Computed properties of ZrTl3Cd3 (R3m)

ZrTl3Cd3 was derived from ZrIn6 (Fm-3m; itself a constructed crystal) by replacing In by Tl, then making a 2 + 2 superlattice of Tl and Cd (111) planes.

Structure relaxed by r2SCAN in our DFT code. Relaxed separately: the hybrid HSE06 (our DFT code), PBEsol (our DFT code) and the machine-learned potential PET-MAD-S 1.6.

Computing times, on virtual CPUs of a shared AMD EPYC server
Method | k-points | One run
r2SCAN (our DFT code) | 5×5×5 | 2 min on 1 CPU
r2SCAN (VASP) | 5×5×5 | not given
PBEsol (our DFT code) | 5×5×5 | 1.8 min on 1 CPU
r2SCAN-L (VASP) | 5×5×5 | not given
HSE06 (our DFT code) | 5×5×5 | 69 s on 12 CPUs
PET-MAD-S 1.6 | n/a | under 1 s on 1 CPU
One run is the wall time to compute the 14-atom cell from scratch, at fixed geometry with those k-points, plus any analysis of its bands, orbitals and charges, which differs between methods.

HSE06 tends to make a metal's bands too wide and its moments too large, so a GGA is often nearer to measurement. The density of states is a broadened average over interpolated bands, and can be 20% or more from the value at the Fermi level itself.

The crystal is trigonal (R3m). Its primitive cell in extended XYZ format, in Å:
14
Lattice="3.1693 -5.4894 0 -6.3386 0 0 3.1693 -1.8298 -10.2639" pbc="T T T"
Zr 3.169 -5.489 -0.09
Zr 0 -3.66 -5.086
Cd -1.598 -2.737 -7.596
Cd 3.169 -3.659 -5.245
Cd 4.754 -6.405 -5.245
Cd 0 -5.504 -7.596
Cd 1.584 -6.405 -5.245
Cd 1.598 -2.737 -7.596
Tl 1.595 -4.58 -2.667
Tl 0 -1.823 -10.137
Tl 1.59 -4.578 -10.137
Tl 0 -1.818 -2.667
Tl -1.59 -4.578 -10.137
Tl -1.595 -4.58 -2.667

At 0 K, PET-MAD-S 1.6 finds no imaginary vibration in a supercell of 56 atoms.

Property | r2SCAN | HSE06 | PBEsol | PET-MAD-S 1.6
Formation energy (eV/atom) | −0.018 | −0.021 | −0.014 | −0.006
Volume per atom (Å³) | 25.51 | 25.64 | 24.66 | 25.44
Bulk modulus (GPa) | n/a | n/a | n/a | 50
Density of states within 0.4 eV of E_F (states/eV per atom) | 0.40 | 0.34 | 0.42 | n/a

It has no band gap in r2SCAN, and the states at the Fermi level are mainly Zr d and Tl p. It has none in HSE06 either.